Relaxed crystal structures

Li7O2Br3 (I4/mmm), relaxed in r2SCAN:
{"group": "I4/mmm", "cell": {"a": 3.931, "c": 21.62}, "sites": [["Li", "2a", 0, 0, 0], ["Li", "4e", 0, 0, 0.1785], ["Li", "8g", 0, 0.5, 0.0923], ["O", "4e", 0, 0, 0.0912], ["Br", "2b", 0, 0, 0.5], ["Br", "4e", 0, 0, 0.3119]]}

Li2MgO2 (P-3m1), relaxed in BEEF-vdW:
{"group": "P-3m1", "cell": {"a": 3.134, "c": 5.213}, "sites": [["Mg", "1a", 0, 0, 0], ["O", "2d", "1/3", "2/3", 0.235], ["Li", "2d", "1/3", "2/3", 0.6315]]}

Li2(OH)I (Pnma), relaxed in r2SCAN:
{"group": "Pnma", "cell": {"a": 10.332, "b": 5.556, "c": 6.667}, "sites": [["Li", "8d", 0.1094, -0.0004, 0.0614], ["O", "4c", 0.0198, 0.25, 0.9178], ["H", "4c", 0.0507, 0.25, 0.7807], ["I", "4c", 0.1744, 0.25, 0.4155]]}

Li2MgOF2 (I4/mmm), relaxed in r2SCAN:
{"group": "I4/mmm", "cell": {"a": 2.908, "c": 36.373}, "sites": [["Mg", "2a", 0, 0, 0], ["O", "4e", 0, 0, 0.0589], ["Li", "4e", 0, 0, 0.1146], ["F", "4e", 0, 0, 0.1692], ["Li", "4e", 0, 0, 0.2231], ["F", "4e", 0, 0, 0.2769], ["Li", "4e", 0, 0, 0.3305], ["F", "4e", 0, 0, 0.3842], ["Mg", "4e", 0, 0, 0.4418], ["O", "2b", 0, 0, 0.5]]}

Li2AlON (R3m), relaxed in r2SCAN:
{"group": "R3m", "cell": {"a": 3.127, "c": 16.366}, "sites": [["N", "3a", 0, 0, 0], ["Al", "3a", 0, 0, 0.377], ["O", "3a", 0, 0, 0.4841], ["Li", "3a", 0, 0, 0.5986], ["Li", "3a", 0, 0, 0.8382]]}

Li2AlON (P63mc), relaxed in r2SCAN:
{"group": "P6_3mc", "cell": {"a": 3.147, "c": 10.938}, "sites": [["N", "2a", 0, 0, 0], ["Al", "2b", "1/3", "2/3", 0.0605], ["O", "2b", "1/3", "2/3", 0.2212], ["Li", "2b", "1/3", "2/3", 0.3906], ["Li", "2a", 0, 0, 0.2376]]}

Li3OBr (Pm-3m), relaxed in r2SCAN:
{"group": "Pm-3m", "cell": {"a": 3.953}, "sites": [["O", "1a", 0, 0, 0], ["Br", "1b", 0.5, 0.5, 0.5], ["Li", "3d", 0.5, 0, 0]]}

Li2CaO2 (P-3m1), relaxed in BEEF-vdW:
{"group": "P-3m1", "cell": {"a": 3.373, "c": 5.5}, "sites": [["Ca", "1a", 0, 0, 0], ["O", "2d", "1/3", "2/3", 0.2563], ["Li", "2d", "1/3", "2/3", 0.6163]]}

Li4Ca3O5 (R-3m), relaxed in BEEF-vdW:
{"group": "R-3m", "cell": {"a": 3.387, "c": 41.319}, "sites": [["Ca", "3a", 0, 0, 0], ["Ca", "6c", 0, 0, 0.2651], ["O", "6c", 0, 0, 0.3674], ["O", "6c", 0, 0, 0.1023], ["O", "3b", 0, 0, 0.5], ["Li", "6c", 0, 0, 0.1506], ["Li", "6c", 0, 0, 0.4524]]}

Li4MgZnO4 (P-3m1), relaxed in r2SCAN:
{"group": "P-3m1", "cell": {"a": 3.097, "c": 10.241}, "sites": [["Mg", "1a", 0, 0, 0], ["Zn", "1b", 0, 0, 0.5], ["O", "2d", "1/3", "2/3", 0.1172], ["Li", "2d", "1/3", "2/3", 0.318], ["O", "2d", "1/3", "2/3", 0.6199], ["Li", "2d", "1/3", "2/3", 0.8167]]}

Li4CaCdO4 (P-3m1), relaxed in r2SCAN:
{"group": "P-3m1", "cell": {"a": 3.305, "c": 10.843}, "sites": [["Ca", "1a", 0, 0, 0], ["Cd", "1b", 0, 0, 0.5], ["O", "2d", "1/3", "2/3", 0.1294], ["Li", "2d", "1/3", "2/3", 0.3132], ["O", "2d", "1/3", "2/3", 0.6296], ["Li", "2d", "1/3", "2/3", 0.8084]]}

Li4Mg3O5 (R-3m), relaxed in BEEF-vdW:
{"group": "R-3m", "cell": {"a": 3.109, "c": 38.76}, "sites": [["Mg", "3a", 0, 0, 0], ["Mg", "6c", 0, 0, 0.1351], ["O", "6c", 0, 0, 0.3651], ["O", "6c", 0, 0, 0.23], ["O", "3b", 0, 0, 0.5], ["Li", "6c", 0, 0, 0.4186], ["Li", "6c", 0, 0, 0.2835]]}

Li2CaO2 (Pnma), relaxed in r2SCAN:
{"group": "Pnma", "cell": {"a": 7.695, "b": 3.178, "c": 8.115}, "sites": [["Ca", "4c", 0.2568, 0.25, 0.3166], ["Li", "4c", 0.0471, 0.25, 0.5972], ["Li", "4c", 0.0884, 0.25, 0.053], ["O", "4c", 0.5009, 0.25, 0.6702], ["O", "4c", 0.3295, 0.25, 0.0219]]}

Li2CaO2 (P-3m1), relaxed in r2SCAN:
{"group": "P-3m1", "cell": {"a": 3.33, "c": 10.826}, "sites": [["O", "1a", 0, 0, 0], ["O", "1b", 0, 0, 0.5], ["O", "2d", "1/3", "2/3", 0.7421], ["Ca", "2d", "1/3", "2/3", 0.1291], ["Li", "2d", "1/3", "2/3", 0.5605], ["Li", "2c", 0, 0, 0.3212]]}
